Relaxed structures from a DFT study of an O vacancy near the interface of amorphous ZrO2 on amorphous Al2O3

They can include metastable forms and reference structures, such as a clean host or a free molecule. Learned potentials proposed many of the starting structures, and made any amorphous part.

A periodic cell (Al52O157Zr40), relaxed in r2SCAN:
249
Lattice="11 0 0 0 11 0 0 0 23.5601" pbc="T T T"
Al 7.873 5.598 0.029
O 0.832 4.554 0.07
Zr 0.141 6.591 0.235
O 9.662 3.226 0.325
O 8.628 0.582 0.395
Zr 4.678 2.177 0.433
Zr 1.21 9.485 0.362
O 2.405 0.159 0.536
O 3.993 5.362 0.49
O 7.14 7.118 0.564
O 10.005 8.309 1.004
Zr 7.977 8.802 1.027
Zr 4.53 9.991 1.122
Zr 8.137 2.329 1.244
O 1.5 7.656 1.479
O 4.462 7.747 1.477
O 0.902 1.952 1.577
O 7.509 4.721 1.565
O 6.45 9.945 1.753
O 4.419 0.987 2.019
O 4.998 3.552 2.019
Zr 0.034 3.823 2.028
Zr 5.443 5.631 2.032
O 10.316 5.867 2.104
O 0.637 9.959 2.299
Zr 2.009 0.585 2.746
O 3.231 9.808 2.683
O 6.996 1.548 2.776
Zr 10.636 8.095 3.003
O 8.513 9.042 3.038
O 9.339 3.248 3.062
O 1.597 4.289 3.082
O 6.716 6.649 3.338
Zr 2.971 7.863 3.286
O 3.925 6.061 3.394
Zr 8.425 5.223 3.543
Zr 5.139 2.314 3.665
Zr 7.352 10.707 3.702
O 9.11 0.684 4.05
O 1.213 7.078 4.006
O 3.263 1.516 4.111
O 6.728 3.9 4.155
O 9.395 6.995 4.395
O 5.943 9.411 4.447
O 0.944 0.771 4.457
Zr 2.612 4.94 4.636
O 4.287 3.806 4.767
Zr 8.307 2.551 4.882
Zr 7.434 7.852 4.869
O 10.857 9.008 4.921
O 6.391 1.366 5.228
O 3.389 8.335 5.194
Zr 10.354 10.879 5.461
O 1.703 3.366 5.643
O 8.318 9.761 5.559
O 7.495 5.921 5.674
Zr 2.321 1.397 5.979
Zr 5.785 4.674 5.984
Zr 10.937 7.174 6.006
O 9.938 1.942 6.239
O 1.595 5.894 6.191
Zr 4.742 9.397 6.195
O 4.116 0.362 6.315
O 10.197 5.227 6.303
O 4.14 5.877 6.475
O 7.602 3.44 6.682
O 6.503 8.259 6.666
O 1.282 10.87 6.767
O 4.796 3.225 7.231
Zr 0.71 4.131 7.239
Zr 5.751 1.399 7.429
O 1.087 8.089 7.438
Zr 8.453 5.197 7.486
O 9.896 10.434 7.523
O 9.285 7.412 7.619
Zr 7.813 9.641 7.574
O 7.754 0.763 7.723
Zr 2.867 6.877 7.684
O 1.567 2.325 7.928
O 5.814 10.317 7.934
O 6.396 5.289 7.973
O 3.747 8.716 8
Zr 9.514 1.593 8.227
O 9.965 3.715 8.387
Zr 0.718 9.876 8.427
O 1.522 5.457 8.572
O 3.993 1.003 8.901
Zr 5.081 4.221 9.035
O 6.178 2.431 9.232
O 4.077 6.062 9.443
O 10.972 0.718 9.507
O 8.607 5.58 9.528
O 8.405 9.327 9.509
Zr 4.311 10.05 9.549
Zr 2.256 1.776 9.779
O 3.193 3.648 9.816
O 2.18 10.42 9.816
Zr 9.455 7.458 9.863
O 0.053 8.714 10.033
O 8.94 2.183 10.133
O 5.797 8.498 10.177
O 2.279 7.413 10.317
Zr 2.1 5.343 10.517
O 0.78 3.72 10.632
Zr 9.585 4.067 10.609
O 5.832 10.958 10.701
Zr 5.632 1.902 11.108
O 5.59 4.063 11.088
O 10.645 6.085 11.082
Zr 4.48 7.276 11.086
Zr 7.295 9.628 11.191
Zr 10.183 0.858 11.455
O 3.713 1.595 11.46
Zr 1.561 8.971 11.544
O 3.681 9.131 11.464
O 8.44 7.84 11.57
O 1.286 1.444 11.755
O 8.217 0.359 11.949
O 8.246 4.492 12.164
O 3.258 5.926 12.219
O 6.167 6.575 12.244
O 10.171 2.736 12.296
Al 6.514 4.841 12.305
O 10.94 10.104 12.308
Al 0.877 3.185 12.358
Al 2.736 1.231 12.913
O 6.486 2.129 12.948
Al 10.78 6.31 12.851
O 1.141 7.481 13.029
Al 7.572 7.364 13.107
O 0.704 4.814 13.191
O 7.011 9.116 13.188
O 2.117 10.474 13.416
Al 8.123 1.352 13.526
O 2.23 2.924 13.527
O 9.121 6.357 13.698
O 4.253 0.652 13.826
Al 2.733 6.62 13.796
O 9.825 0.745 13.861
O 6.624 4.617 14.072
Al 8.415 4.575 14.14
O 3.572 8.198 14.146
Al 0.323 10.671 14.064
Al 5.631 1.54 14.392
Al 3.592 10.026 14.428
O 8.657 2.841 14.476
O 7.032 0.477 14.741
O 4.393 5.854 14.676
Al 1.551 4.112 14.823
O 6.783 7.348 14.93
Al 6.875 9.695 14.858
O 0.889 1.211 15.042
Al 10.261 2.147 15.037
Al 4.916 7.523 15.173
Al 5.406 4.604 15.329
O 1.958 5.858 15.255
O 10.855 3.859 15.476
O 5.195 9.502 15.462
O 10.835 9.681 15.47
O 5.227 2.782 15.609
O 8.238 9.202 15.882
O 8.45 5.251 15.957
O 3.099 10.814 15.967
Al 8.231 7.318 16.071
Al 2.196 1.346 16.21
O 2.401 3.198 16.154
O 9.998 7.119 16.42
O 9.699 1.239 16.45
Al 10.278 5.224 16.599
Al 9.364 10.448 16.566
O 4.269 7.349 16.838
Al 0.06 8.493 16.77
Al 2.319 6.293 16.99
O 5.867 4.952 17.062
Al 4.352 10.259 17.18
Al 5.517 2.342 17.36
O 1.627 7.944 17.409
O 7.233 2.901 17.52
Al 7.653 4.741 17.518
O 0.749 5.543 17.545
O 5.376 0.648 17.602
Al 8.539 1.752 17.604
O 7.389 7.12 17.682
O 8.046 0.082 17.797
O 2.482 1.548 17.923
Al 2.535 3.394 17.946
O 10.338 9.754 17.91
Al 5.607 7.544 17.965
O 9.574 4.435 18.084
O 3.202 5.159 18.06
O 5.544 9.262 18.18
O 2.987 10.072 18.408
O 4.421 3.139 18.564
Al 4.899 4.936 18.621
Al 6.824 10.307 18.766
Al 2.12 8.689 18.941
O 1.169 3.573 19.123
O 9.181 2.118 19.172
Al 0.185 5.11 19.219
O 7.642 5.126 19.307
O 5.291 6.532 19.336
Al 2.68 0.517 19.436
Al 8.11 7.029 19.413
O 7.813 9.008 19.598
Al 10.636 10.427 19.559
O 9.831 6.88 19.652
O 0.844 0.661 19.752
Al 8.851 3.853 19.753
O 0.665 9.035 19.922
O 6.688 0.454 20.224
O 3.06 7.946 20.214
O 1.172 6.239 20.259
Al 8.246 1.276 20.399
O 2.773 2.018 20.449
Al 1.024 2.335 20.371
O 5.406 4.374 20.435
Al 4.011 3.211 20.607
O 10.272 4.281 20.694
Al 0.062 7.562 20.681
O 3.729 10.657 20.762
O 9.442 0.058 20.856
Al 2.768 6.333 21.049
O 7.308 7.09 21.047
O 7.95 2.872 21.094
Al 5.877 6.046 21.088
O 3.041 4.551 21.35
Al 7.32 8.816 21.283
Al 5.266 0.292 21.436
Al 4.018 8.918 21.373
O 5.108 2.199 21.602
O 5.714 9.419 21.573
Al 6.467 3.402 21.841
O 4.498 6.944 21.884
O 0.502 2.458 22.061
O 6.656 5.044 22.437
O 0.214 8.092 22.364
Al 10.45 3.949 22.472
O 8.377 9.356 22.584
Al 9.474 10.779 22.652
O 2.16 6.424 22.777
O 9.521 5.608 22.914
O 0.169 10.979 23.02
Al 2.616 4.57 23.136
O 3.275 8.898 23.077
O 5.096 0.29 23.212
Al 1.326 1.53 23.431
O 2.837 2.782 23.414
O 6.635 2.665 23.508
Al 3.681 7.1 23.54

A periodic cell (Al52O157Zr40), relaxed in r2SCAN:
249
Lattice="11 0 0 0 11 0 0 0 23.5601" pbc="T T T"
Al 3.283 7.139 0.085
O 0.706 4.503 0.153
Zr 0.03 6.547 0.181
Zr 1.094 9.474 0.327
Zr 4.617 2.222 0.387
O 9.602 3.074 0.48
O 7.091 7.258 0.511
O 2.334 0.14 0.579
O 3.73 5.411 0.558
Zr 8.126 1.797 0.749
O 8.816 10.924 0.901
Zr 8.034 8.937 1.031
O 10.081 8.271 1.051
Zr 4.498 9.978 1.064
O 1.672 7.553 1.29
O 4.396 7.779 1.415
O 7.436 4.977 1.566
O 0.859 1.934 1.653
O 6.375 9.903 1.779
Zr 5.355 5.779 1.857
O 4.356 1.049 1.981
O 5.016 3.642 1.97
O 10.197 5.833 2.115
Zr 0.027 3.79 2.152
O 0.756 9.822 2.373
O 7.009 1.513 2.531
O 3.345 9.851 2.736
Zr 2.094 0.583 2.751
Zr 10.626 8.105 3.048
O 1.622 4.325 3.083
O 8.514 9.034 3.095
Zr 2.955 7.911 3.254
Zr 8.314 5.334 3.354
O 3.935 6.13 3.364
O 6.661 6.695 3.359
Zr 5.215 2.36 3.538
O 9.516 3.6 3.574
Zr 7.344 10.753 3.62
O 1.206 7.093 3.937
O 9.096 0.735 4.142
O 3.327 1.573 4.11
O 6.952 3.884 4.176
O 9.367 6.978 4.371
O 0.998 0.744 4.466
O 5.981 9.478 4.469
Zr 2.698 4.964 4.622
O 4.43 3.873 4.678
Zr 7.449 7.906 4.875
Zr 8.38 2.496 4.984
O 10.858 8.981 4.978
O 6.528 1.349 5.072
O 3.4 8.335 5.192
Zr 10.405 10.858 5.505
O 8.376 9.746 5.597
O 1.828 3.378 5.65
O 7.517 5.951 5.688
Zr 2.366 1.393 5.97
Zr 5.844 4.704 5.974
Zr 10.92 7.142 6.029
O 1.607 5.901 6.153
Zr 4.75 9.401 6.183
O 4.173 0.381 6.289
O 10.027 1.953 6.27
O 10.194 5.177 6.281
O 4.161 5.86 6.449
O 7.703 3.446 6.678
O 6.512 8.276 6.671
O 1.314 10.856 6.777
O 4.866 3.221 7.184
Zr 0.736 4.116 7.21
O 1.093 8.071 7.443
Zr 5.746 1.388 7.48
Zr 8.495 5.249 7.527
O 9.344 7.345 7.618
Zr 7.817 9.676 7.577
O 9.923 10.444 7.554
O 7.776 0.797 7.668
Zr 2.876 6.881 7.668
O 1.563 2.316 7.918
O 5.827 10.322 7.946
O 6.43 5.275 7.967
O 3.751 8.721 7.993
Zr 9.55 1.609 8.258
O 9.998 3.735 8.414
Zr 0.748 9.864 8.445
O 1.54 5.444 8.543
O 3.992 0.998 8.876
Zr 5.09 4.216 9.027
O 6.172 2.416 9.239
O 4.093 6.061 9.429
O 10.993 0.726 9.522
O 8.401 9.303 9.503
O 8.603 5.596 9.558
Zr 4.312 10.046 9.563
Zr 2.244 1.775 9.785
O 3.212 3.641 9.776
O 2.193 10.431 9.821
Zr 9.468 7.457 9.909
O 0.063 8.717 10.049
O 8.931 2.177 10.122
O 5.791 8.505 10.177
O 2.286 7.408 10.309
Zr 2.116 5.34 10.503
O 0.816 3.711 10.64
Zr 9.6 4.061 10.622
O 5.833 10.967 10.696
Zr 5.627 1.905 11.142
O 5.597 4.065 11.072
O 10.659 6.073 11.091
Zr 4.484 7.272 11.092
Zr 7.29 9.628 11.202
Zr 10.182 0.847 11.474
O 3.705 1.597 11.456
O 3.679 9.126 11.466
O 8.462 7.853 11.6
Zr 1.56 8.956 11.586
O 1.287 1.435 11.758
O 8.208 0.361 11.947
O 8.249 4.472 12.14
O 3.259 5.909 12.212
O 6.181 6.579 12.216
O 10.172 2.73 12.271
Al 6.529 4.846 12.287
O 10.935 10.103 12.316
Al 0.88 3.173 12.371
Al 2.736 1.221 12.922
Al 10.785 6.286 12.87
O 6.466 2.129 12.966
O 1.144 7.463 13.028
Al 7.567 7.359 13.133
O 0.693 4.788 13.205
O 6.99 9.114 13.181
O 2.107 10.471 13.408
Al 8.111 1.353 13.537
O 2.219 2.898 13.545
O 9.121 6.323 13.689
O 4.244 0.648 13.836
Al 2.766 6.591 13.818
O 9.812 0.749 13.873
O 6.63 4.647 14.049
O 3.562 8.194 14.141
Al 0.31 10.676 14.085
Al 8.415 4.57 14.152
Al 5.616 1.536 14.435
Al 3.578 10.016 14.437
O 8.648 2.837 14.466
O 7.028 0.475 14.732
O 4.392 5.883 14.673
Al 1.529 4.079 14.846
O 6.787 7.332 14.915
Al 6.864 9.705 14.855
O 0.849 1.199 15.088
Al 10.217 2.126 15.111
Al 4.919 7.553 15.196
Al 5.414 4.636 15.313
O 1.953 5.825 15.255
O 5.188 9.5 15.44
O 10.81 9.655 15.442
O 10.829 3.84 15.489
O 5.218 2.846 15.563
O 8.226 9.189 15.857
O 8.424 5.216 15.973
O 3.039 10.771 15.959
Al 8.198 7.322 16.106
Al 2.178 1.319 16.238
O 2.384 3.179 16.172
O 9.97 7.089 16.408
O 9.63 1.236 16.527
Al 10.231 5.188 16.616
Al 9.318 10.431 16.585
Al 0.036 8.469 16.735
O 4.324 7.384 16.861
Al 2.24 6.25 17
O 5.85 4.896 17.07
Al 4.335 10.301 17.181
Al 5.489 2.425 17.331
O 5.258 0.756 17.389
O 1.612 7.919 17.359
O 7.233 2.85 17.547
Al 7.641 4.653 17.515
O 0.7 5.502 17.546
O 7.346 7.155 17.687
Al 8.501 1.665 17.785
O 8.006 10.989 17.821
O 2.452 1.536 17.944
O 10.325 9.705 17.876
Al 2.51 3.379 17.965
Al 5.609 7.642 18.017
O 9.557 4.356 18.104
O 3.177 5.175 18.068
O 5.545 9.37 18.214
O 2.969 10.067 18.403
O 4.383 3.164 18.592
Al 4.885 4.985 18.631
Al 2.114 8.662 18.894
Al 6.907 10.233 18.923
O 1.139 3.546 19.136
Al 0.126 5.056 19.228
O 7.6 5.105 19.262
O 9.097 2.051 19.366
O 5.291 6.586 19.368
Al 2.646 0.497 19.455
Al 8.01 6.942 19.458
Al 10.636 10.374 19.524
O 9.742 6.83 19.662
O 7.685 8.832 19.689
O 0.822 0.629 19.755
Al 8.794 3.825 19.79
O 0.668 8.984 19.875
O 1.12 6.235 20.177
O 3.039 7.915 20.168
O 6.686 0.435 20.281
Al 0.963 2.304 20.386
O 5.334 4.426 20.45
O 2.718 1.997 20.471
Al 3.949 3.207 20.57
Al 0 7.543 20.623
O 10.238 4.251 20.733
O 9.424 10.808 20.717
Al 8.271 1.27 20.818
O 3.717 10.634 20.768
Al 2.685 6.309 21.012
O 7.85 3.053 21.126
Al 5.695 6.085 21.177
O 7.256 6.945 21.177
O 2.974 4.525 21.346
Al 5.26 0.271 21.432
Al 7.244 8.691 21.391
Al 3.943 8.878 21.383
O 5.033 2.218 21.593
O 5.646 9.352 21.661
Al 6.344 3.471 21.831
O 4.306 6.951 21.947
O 0.445 2.442 22.093
O 0.082 8.043 22.329
Al 10.319 3.853 22.532
O 6.339 5.074 22.606
O 8.361 9.29 22.575
Al 9.343 10.821 22.576
O 1.943 6.338 22.672
O 9.399 5.504 22.94
O 3.095 8.924 23.044
O 0.087 10.992 23.029
Al 2.472 4.542 23.114
O 5.091 0.323 23.216
O 2.744 2.771 23.437
Al 1.245 1.509 23.468
O 6.559 2.687 23.472
Al 7.726 5.721 23.492

A periodic cell (Al52O157Zr40, charge +1, net moment 1 μB), relaxed in r2SCAN:
249
Lattice="11 0 0 0 11 0 0 0 23.5601" pbc="T T T"
O 0.739 4.533 0.142
Zr 0.053 6.573 0.215
Zr 1.134 9.491 0.335
Zr 4.624 2.212 0.403
O 9.614 3.104 0.475
O 3.857 5.381 0.517
O 7.078 7.241 0.52
O 2.352 0.158 0.553
O 8.724 0.036 0.726
Zr 8.108 1.912 0.927
O 9.955 8.251 1.031
Zr 7.978 8.94 1.002
Zr 4.482 9.994 1.088
O 4.388 7.755 1.441
O 1.436 7.638 1.465
O 0.865 1.952 1.637
O 7.453 4.933 1.571
O 6.359 9.937 1.799
Zr 5.38 5.732 1.932
O 4.373 1.03 1.996
O 5.036 3.605 1.991
O 10.193 5.8 2.116
Zr 0.047 3.815 2.162
O 0.634 9.952 2.316
O 7.042 1.552 2.621
O 3.243 9.823 2.701
Zr 2.047 0.597 2.758
Zr 10.645 8.159 2.997
O 1.643 4.347 3.084
O 8.498 9.085 3.055
Zr 2.946 7.878 3.282
Zr 8.347 5.339 3.37
O 3.936 6.1 3.385
O 6.682 6.688 3.352
O 9.506 3.57 3.544
Zr 5.192 2.335 3.589
Zr 7.331 10.721 3.68
O 1.181 7.11 4.006
O 9.081 0.736 4.147
O 3.311 1.558 4.115
O 6.949 3.897 4.189
O 9.365 7.006 4.332
O 0.979 0.763 4.473
O 5.958 9.445 4.475
O 4.431 3.848 4.704
Zr 2.707 4.937 4.666
Zr 7.45 7.894 4.888
O 10.848 9.009 4.94
Zr 8.361 2.495 4.994
O 6.503 1.345 5.115
O 3.396 8.331 5.184
Zr 10.392 10.865 5.508
O 1.806 3.362 5.648
O 8.346 9.75 5.581
O 7.528 5.951 5.68
Zr 2.358 1.38 5.993
Zr 5.853 4.7 5.995
Zr 10.957 7.146 5.97
O 1.614 5.881 6.169
Zr 4.743 9.383 6.208
O 4.165 0.362 6.291
O 10.013 1.961 6.274
O 10.193 5.203 6.275
O 4.154 5.849 6.452
O 7.706 3.455 6.682
O 6.51 8.258 6.678
O 1.304 10.845 6.772
O 4.871 3.213 7.195
Zr 0.718 4.109 7.216
O 1.081 8.062 7.424
Zr 5.739 1.371 7.491
Zr 8.5 5.27 7.536
O 9.912 10.435 7.545
O 9.294 7.37 7.63
Zr 7.819 9.652 7.59
O 7.769 0.783 7.674
Zr 2.862 6.865 7.694
O 1.562 2.309 7.915
O 6.428 5.274 7.969
O 3.74 8.707 7.997
O 5.825 10.302 7.953
Zr 9.533 1.608 8.263
O 9.989 3.74 8.414
Zr 0.733 9.854 8.446
O 1.526 5.429 8.552
O 3.984 0.983 8.871
Zr 5.093 4.205 9.037
O 6.17 2.402 9.249
O 4.094 6.046 9.43
O 10.983 0.718 9.517
O 8.405 9.322 9.518
O 8.595 5.592 9.567
Zr 4.304 10.035 9.571
Zr 2.24 1.769 9.788
O 3.209 3.632 9.774
O 2.183 10.42 9.819
Zr 9.456 7.457 9.906
O 0.06 8.705 10.042
O 8.931 2.179 10.13
O 5.791 8.495 10.178
O 2.283 7.397 10.284
Zr 2.112 5.329 10.508
O 0.811 3.701 10.64
Zr 9.593 4.063 10.633
O 5.821 10.957 10.7
Zr 5.625 1.894 11.147
O 5.591 4.053 11.082
O 10.647 6.068 11.094
Zr 4.488 7.259 11.089
Zr 7.285 9.627 11.208
O 3.7 1.589 11.449
Zr 10.178 0.844 11.475
O 3.672 9.11 11.463
O 8.448 7.848 11.597
Zr 1.556 8.945 11.575
O 1.284 1.428 11.761
O 8.203 0.359 11.951
O 8.242 4.469 12.159
O 3.252 5.91 12.207
O 6.173 6.563 12.229
O 10.173 2.729 12.282
Al 6.516 4.829 12.307
O 10.94 10.095 12.309
Al 0.883 3.168 12.371
Al 2.735 1.213 12.918
Al 10.777 6.285 12.87
O 6.473 2.126 12.969
O 1.141 7.459 13.023
Al 7.561 7.352 13.127
O 0.698 4.79 13.202
O 6.983 9.106 13.185
O 2.111 10.461 13.419
Al 8.114 1.344 13.542
O 2.228 2.899 13.541
O 9.113 6.328 13.698
O 4.258 0.63 13.809
Al 2.75 6.589 13.808
O 9.819 0.741 13.862
O 6.616 4.61 14.07
O 3.565 8.183 14.139
Al 0.316 10.666 14.077
Al 8.407 4.561 14.16
Al 5.62 1.522 14.416
Al 3.59 10.011 14.436
O 8.651 2.828 14.474
O 7.025 0.463 14.743
O 4.383 5.845 14.663
Al 1.533 4.093 14.838
O 6.775 7.323 14.917
Al 6.858 9.686 14.861
O 0.865 1.199 15.067
Al 10.236 2.13 15.082
Al 4.909 7.517 15.18
Al 5.39 4.591 15.325
O 1.948 5.839 15.257
O 10.815 9.655 15.446
O 10.837 3.843 15.489
O 5.183 9.487 15.458
O 5.21 2.777 15.608
O 8.225 9.177 15.862
O 8.43 5.218 15.971
O 3.09 10.819 15.962
Al 8.205 7.304 16.085
Al 2.18 1.342 16.225
O 2.386 3.193 16.167
O 9.975 7.09 16.412
O 9.661 1.226 16.492
Al 10.251 5.199 16.615
Al 9.329 10.426 16.568
Al 0.04 8.467 16.741
O 4.273 7.329 16.84
Al 2.283 6.273 16.995
O 5.84 4.902 17.066
Al 4.324 10.286 17.199
Al 5.498 2.364 17.373
O 1.613 7.93 17.379
O 7.229 2.866 17.543
Al 7.629 4.689 17.518
O 5.334 0.677 17.59
O 0.721 5.525 17.554
Al 8.515 1.692 17.702
O 7.344 7.114 17.671
O 8.014 0.02 17.793
O 2.457 1.548 17.937
O 10.325 9.713 17.88
Al 2.5 3.392 17.96
Al 5.586 7.574 17.98
O 9.565 4.394 18.109
O 3.173 5.162 18.079
O 5.5 9.29 18.194
O 2.947 10.077 18.409
O 4.385 3.143 18.592
Al 4.875 4.949 18.623
Al 6.814 10.287 18.812
Al 2.097 8.674 18.913
O 1.137 3.561 19.14
Al 0.136 5.081 19.229
O 9.132 2.068 19.279
O 7.605 5.109 19.285
O 5.272 6.549 19.347
Al 2.637 0.519 19.448
Al 8.034 6.984 19.424
Al 10.634 10.394 19.511
O 7.689 8.911 19.608
O 0.812 0.652 19.749
O 9.759 6.862 19.661
Al 8.812 3.833 19.77
O 0.654 9.007 19.901
O 1.11 6.234 20.245
O 3.026 7.928 20.193
O 6.677 0.441 20.259
Al 0.956 2.326 20.389
O 5.346 4.394 20.445
O 2.709 2.011 20.481
Al 8.258 1.257 20.622
Al 3.946 3.212 20.589
O 10.236 4.251 20.734
Al 0 7.56 20.654
O 9.435 10.884 20.744
O 3.702 10.656 20.766
Al 2.693 6.321 21.032
O 7.877 2.965 21.099
Al 5.769 6.061 21.115
O 7.264 7.011 21.108
Al 7.242 8.75 21.3
Al 5.247 0.287 21.43
O 2.98 4.545 21.365
Al 3.952 8.917 21.362
O 5.037 2.215 21.608
O 5.649 9.388 21.624
Al 6.38 3.442 21.809
O 4.392 6.945 21.904
O 0.439 2.449 22.1
O 0.122 8.072 22.359
Al 10.345 3.89 22.538
O 6.461 5.055 22.529
O 8.346 9.302 22.527
Al 9.395 10.762 22.569
O 2.04 6.402 22.757
O 9.427 5.531 22.944
O 0.101 10.99 23.021
Al 2.511 4.562 23.138
O 3.162 8.904 23.064
O 5.083 0.316 23.218
O 2.763 2.785 23.447
Al 1.261 1.528 23.461
O 6.601 2.641 23.461
Al 7.76 5.712 23.519
Al 3.535 7.11 23.534

A periodic cell (Al52O157Zr40, charge +2), relaxed in r2SCAN:
249
Lattice="11 0 0 0 11 0 0 0 23.5601" pbc="T T T"
O 0.782 4.556 0.141
Zr 0.087 6.594 0.222
O 8.579 0.411 0.343
Zr 4.631 2.2 0.416
O 9.646 3.18 0.447
Zr 1.192 9.485 0.364
O 3.926 5.36 0.494
O 7.146 7.209 0.544
O 2.377 0.17 0.562
O 9.978 8.306 1.013
Zr 7.975 8.912 0.971
Zr 8.079 2.17 1.101
Zr 4.502 9.993 1.102
O 1.443 7.646 1.485
O 4.426 7.735 1.453
O 0.869 1.957 1.633
O 7.489 4.841 1.558
O 6.406 9.955 1.769
O 4.394 1.015 2.014
O 5.047 3.575 2.016
Zr 5.372 5.683 1.978
Zr 0.068 3.827 2.14
O 10.2 5.829 2.12
O 0.635 9.966 2.321
O 7.033 1.539 2.716
O 3.232 9.809 2.684
Zr 2.034 0.592 2.77
Zr 10.646 8.154 3.002
O 8.52 9.11 3.006
O 1.643 4.355 3.095
O 6.716 6.663 3.32
Zr 2.95 7.867 3.292
O 9.441 3.491 3.415
Zr 8.358 5.333 3.391
O 3.942 6.08 3.398
Zr 5.167 2.305 3.632
Zr 7.326 10.686 3.702
O 1.186 7.107 4.007
O 3.296 1.54 4.126
O 9.07 0.712 4.152
O 6.944 3.899 4.2
O 9.349 7.011 4.33
O 0.965 0.764 4.481
O 5.941 9.404 4.462
O 4.417 3.835 4.716
Zr 2.693 4.937 4.695
Zr 7.43 7.874 4.907
O 10.838 8.998 4.939
Zr 8.331 2.47 4.995
O 6.481 1.335 5.173
O 3.388 8.326 5.185
Zr 10.389 10.856 5.512
O 8.327 9.725 5.569
O 1.798 3.357 5.653
O 7.513 5.941 5.678
Zr 2.344 1.37 6.013
Zr 5.834 4.688 6.012
Zr 10.928 7.14 5.991
O 10.17 5.171 6.239
O 1.588 5.877 6.184
Zr 4.727 9.373 6.223
O 4.148 0.348 6.292
O 9.987 1.951 6.269
O 4.13 5.842 6.451
O 7.689 3.442 6.683
O 6.498 8.248 6.689
O 1.286 10.837 6.775
O 4.853 3.207 7.207
Zr 0.7 4.102 7.22
O 1.071 8.061 7.429
Zr 5.726 1.365 7.498
Zr 8.492 5.247 7.536
O 9.895 10.424 7.541
O 9.311 7.334 7.611
Zr 7.803 9.658 7.596
O 7.759 0.776 7.692
Zr 2.839 6.86 7.713
O 1.538 2.301 7.917
O 6.418 5.265 7.972
O 3.73 8.7 8
O 5.812 10.297 7.955
Zr 9.525 1.604 8.268
O 9.972 3.737 8.41
Zr 0.717 9.849 8.456
O 1.504 5.42 8.559
O 3.965 0.974 8.866
Zr 5.082 4.197 9.052
O 6.159 2.395 9.257
O 4.084 6.037 9.433
O 10.967 0.706 9.519
O 8.388 9.297 9.508
O 8.582 5.582 9.567
Zr 4.292 10.029 9.579
Zr 2.231 1.764 9.792
O 3.196 3.625 9.779
O 2.169 10.411 9.825
Zr 9.447 7.441 9.91
O 0.045 8.695 10.043
O 8.93 2.177 10.138
O 5.783 8.489 10.182
O 2.272 7.39 10.27
Zr 2.1 5.323 10.513
O 0.796 3.696 10.639
Zr 9.581 4.061 10.644
O 5.814 10.949 10.698
O 5.58 4.044 11.095
O 10.634 6.063 11.099
Zr 4.482 7.251 11.09
Zr 5.622 1.884 11.156
Zr 7.277 9.619 11.209
O 3.694 1.576 11.447
Zr 10.169 0.844 11.484
O 3.662 9.1 11.464
O 8.441 7.841 11.597
Zr 1.547 8.94 11.572
O 1.276 1.425 11.762
O 8.19 0.356 11.951
O 8.232 4.468 12.172
O 3.243 5.912 12.205
O 6.164 6.557 12.24
O 10.17 2.732 12.298
Al 6.503 4.821 12.321
O 10.933 10.088 12.308
Al 0.881 3.169 12.371
Al 2.727 1.209 12.919
Al 10.768 6.285 12.875
O 6.468 2.12 12.979
O 1.131 7.459 13.023
Al 7.557 7.348 13.127
O 0.702 4.795 13.199
O 6.985 9.103 13.191
O 2.104 10.452 13.421
Al 8.104 1.335 13.547
O 2.229 2.902 13.537
O 9.106 6.331 13.707
O 4.252 0.622 13.806
O 9.818 0.737 13.846
Al 2.734 6.589 13.802
O 6.606 4.597 14.085
O 3.559 8.178 14.137
Al 0.312 10.657 14.074
Al 8.398 4.557 14.168
Al 5.611 1.512 14.417
Al 3.583 10.006 14.434
O 8.643 2.821 14.482
O 4.377 5.83 14.661
O 7.017 0.454 14.756
Al 1.534 4.1 14.835
O 6.766 7.333 14.929
Al 6.848 9.671 14.869
O 0.871 1.197 15.049
Al 10.248 2.135 15.043
Al 4.895 7.502 15.173
Al 5.377 4.575 15.335
O 1.944 5.846 15.259
O 10.834 3.848 15.483
O 5.17 9.479 15.469
O 10.804 9.662 15.461
O 5.198 2.75 15.63
O 8.205 9.184 15.901
O 8.428 5.228 15.973
O 3.096 10.825 15.966
Al 8.206 7.302 16.085
Al 2.176 1.344 16.219
O 2.38 3.191 16.163
O 9.671 1.219 16.446
O 9.972 7.102 16.423
Al 10.26 5.215 16.61
Al 9.333 10.431 16.571
O 4.233 7.31 16.832
Al 0.038 8.476 16.759
Al 2.308 6.288 16.993
O 5.831 4.927 17.067
Al 4.311 10.255 17.197
Al 5.495 2.324 17.385
O 1.604 7.938 17.406
O 7.21 2.89 17.53
Al 7.618 4.736 17.53
O 0.736 5.533 17.547
O 5.377 0.621 17.646
Al 8.52 1.746 17.603
O 7.346 7.084 17.681
O 8.033 0.078 17.827
O 2.459 1.547 17.935
O 10.318 9.734 17.899
Al 2.494 3.392 17.953
Al 5.565 7.527 17.964
O 9.566 4.449 18.115
O 3.172 5.145 18.079
O 5.482 9.24 18.182
O 2.939 10.079 18.417
O 4.393 3.12 18.592
Al 4.867 4.921 18.621
Al 6.752 10.321 18.74
Al 2.081 8.687 18.938
O 1.14 3.566 19.141
O 9.155 2.125 19.174
Al 0.155 5.096 19.217
O 7.605 5.105 19.323
O 5.251 6.52 19.342
Al 2.632 0.522 19.45
Al 8.056 7.016 19.415
Al 10.612 10.426 19.525
O 7.718 8.985 19.575
O 9.772 6.885 19.671
O 0.799 0.67 19.759
Al 8.834 3.851 19.766
O 0.631 9.039 19.929
O 6.646 0.444 20.238
O 3.02 7.943 20.214
O 1.121 6.24 20.258
Al 8.206 1.267 20.375
Al 0.967 2.342 20.398
O 5.367 4.367 20.449
O 2.717 2.009 20.488
Al 3.958 3.204 20.599
O 10.251 4.251 20.734
Al 0.014 7.566 20.671
O 9.412 0.046 20.814
O 3.701 10.653 20.769
Al 2.716 6.326 21.035
O 7.92 2.858 21.11
Al 5.814 6.049 21.085
O 7.261 7.065 21.063
Al 7.261 8.797 21.26
Al 5.232 0.294 21.439
O 2.996 4.547 21.362
Al 3.977 8.919 21.366
O 5.055 2.208 21.619
O 5.673 9.414 21.632
Al 6.417 3.422 21.795
O 4.44 6.944 21.89
O 0.453 2.451 22.11
O 0.168 8.089 22.369
Al 10.395 3.921 22.53
O 6.571 5.049 22.468
O 8.402 9.284 22.506
Al 9.49 10.696 22.562
O 2.093 6.416 22.773
O 9.477 5.571 22.928
O 0.148 10.971 23.028
Al 2.548 4.57 23.136
O 3.215 8.903 23.081
O 5.072 0.317 23.224
Al 1.287 1.534 23.465
O 6.617 2.661 23.473
O 2.783 2.79 23.45
Al 7.816 5.676 23.535
Al 3.612 7.102 23.523
